Relaxed structures: CuAgIrBr6

Biaxial strain was applied to CuAgIrBr6 in the (0001) plane. Positive strain is tensile. The atoms and the rest of the lattice relaxed, so that the only stress is the imposed one.

CuAgIrBr6 (R3), spin-polarized, relaxed in r2SCAN+D3(BJ)-ATM:
{"group": "R3", "cell": {"a": 6.625, "c": 18.054}, "sites": [["Ag", "3a", 0, 0, 0.3308], ["Br", "9b", 0.0351, 0.6841, 0.7463], ["Br", "9b", 0.039, 0.3462, 0.5874], ["Cu", "3a", 0, 0, 0.6679], ["Ir", "3a", 0, 0, 0.0001]]}

CuAgIrBr6 (R3), -2.4% biaxial strain in the (0001) plane, spin-polarized, relaxed in r2SCAN+D3(BJ):
{"group": "R3", "cell": {"a": 6.459, "c": 18.278}, "sites": [["Ag", "3a", 0, 0, 0.3309], ["Br", "9b", 0.0334, 0.6853, 0.7475], ["Br", "9b", 0.0372, 0.3436, 0.5862], ["Cu", "3a", 0, 0, 0.6681], ["Ir", "3a", 0, 0, 0]]}

CuAgIrBr6 (R3), -2.4% biaxial strain in the (0001) plane, spin-polarized, relaxed in rVV10:
{"group": "R3", "cell": {"a": 6.606, "c": 17.901}, "sites": [["Ag", "3a", 0, 0, 0.6712], ["Br", "9b", 0.01, 0.3713, 0.7498], ["Br", "9b", 0.0136, 0.6977, 0.9164], ["Cu", "3a", 0, 0, 0.3304], ["Ir", "3a", 0, 0, 0.9999]]}

CuAgIrBr6 (R3), -1.2% biaxial strain in the (0001) plane, spin-polarized, relaxed in r2SCAN+D3(BJ):
{"group": "R3", "cell": {"a": 6.538, "c": 18.07}, "sites": [["Ag", "3a", 0, 0, 0.6695], ["Br", "9b", 0.0112, 0.3715, 0.7469], ["Br", "9b", 0.0162, 0.6489, 0.586], ["Cu", "3a", 0, 0, 0.3318], ["Ir", "3a", 0, 0, 0.9999]]}

CuAgIrBr6 (R3), -1.2% biaxial strain in the (0001) plane, spin-polarized, relaxed in rVV10:
{"group": "R3", "cell": {"a": 6.687, "c": 17.666}, "sites": [["Ag", "3a", 0, 0, 0.3287], ["Br", "9b", 0.0317, 0.6793, 0.7502], ["Br", "9b", 0.0386, 0.3444, 0.5837], ["Cu", "3a", 0, 0, 0.6695], ["Ir", "3a", 0, 0, 0.0001]]}

CuAgIrBr6 (R3), +1.2% biaxial strain in the (0001) plane, spin-polarized, relaxed in r2SCAN+D3(BJ):
{"group": "R3", "cell": {"a": 6.697, "c": 17.662}, "sites": [["Ag", "3a", 0, 0, 0.6699], ["Br", "9b", 0.0134, 0.3732, 0.7464], ["Br", "9b", 0.0156, 0.7017, 0.9197], ["Cu", "3a", 0, 0, 0.3319], ["Ir", "3a", 0, 0, 0.9999]]}

CuAgIrBr6 (R3), +1.2% biaxial strain in the (0001) plane, spin-polarized, relaxed in rVV10:
{"group": "R3", "cell": {"a": 6.85, "c": 17.207}, "sites": [["Ag", "3a", 0, 0, 0.3287], ["Br", "9b", 0.0329, 0.677, 0.7501], ["Br", "9b", 0.0399, 0.3467, 0.584], ["Cu", "3a", 0, 0, 0.6688], ["Ir", "3a", 0, 0, 0.0002]]}

CuAgIrBr6 (R3), +2.4% biaxial strain in the (0001) plane, spin-polarized, relaxed in r2SCAN+D3(BJ):
{"group": "R3", "cell": {"a": 6.776, "c": 17.457}, "sites": [["Ag", "3a", 0, 0, 0.67], ["Br", "9b", 0.0142, 0.7023, 0.9197], ["Br", "9b", 0.0147, 0.374, 0.7463], ["Cu", "3a", 0, 0, 0.3321], ["Ir", "3a", 0, 0, 0.9998]]}

CuAgIrBr6 (R3), +2.4% biaxial strain in the (0001) plane, spin-polarized, relaxed in rVV10:
{"group": "R3", "cell": {"a": 6.931, "c": 16.98}, "sites": [["Ag", "3a", 0, 0, 0.329], ["Br", "9b", 0.0334, 0.6755, 0.7501], ["Br", "9b", 0.0406, 0.3479, 0.5841], ["Cu", "3a", 0, 0, 0.668], ["Ir", "3a", 0, 0, 0.0003]]}

CuAgIrBr6 (R3), +2.4% biaxial strain in the (0001) plane, spin-polarized, relaxed in r2SCAN+D3(BJ)-ATM:
{"group": "R3", "cell": {"a": 6.784, "c": 17.635}, "sites": [["Ag", "3a", 0, 0, 0.3304], ["Br", "9b", 0.0362, 0.6816, 0.7461], ["Br", "9b", 0.0407, 0.3487, 0.5878], ["Cu", "3a", 0, 0, 0.6677], ["Ir", "3a", 0, 0, 0.0001]]}

CuAgIrBr6 (R3), +2.4% biaxial strain in the (0001) plane, other dimensions held, spin-polarized, relaxed in r2SCAN+D3(BJ):
{"group": "R3", "cell": {"a": 6.776, "c": 17.866}, "sites": [["Ag", "3a", 0, 0, 0.669], ["Br", "9b", 0.0157, 0.3738, 0.7449], ["Br", "9b", 0.0161, 0.7034, 0.9213], ["Cu", "3a", 0, 0, 0.3325], ["Ir", "3a", 0, 0, 0.9999]]}

CuAgIrBr6 (R3), +2.4% biaxial strain in the (0001) plane, other dimensions held, spin-polarized, relaxed in rVV10:
{"group": "R3", "cell": {"a": 6.931, "c": 17.435}, "sites": [["Ag", "3a", 0, 0, 0.3302], ["Br", "9b", 0.035, 0.6781, 0.7484], ["Br", "9b", 0.0405, 0.3494, 0.5856], ["Cu", "3a", 0, 0, 0.6675], ["Ir", "3a", 0, 0, 0.0002]]}
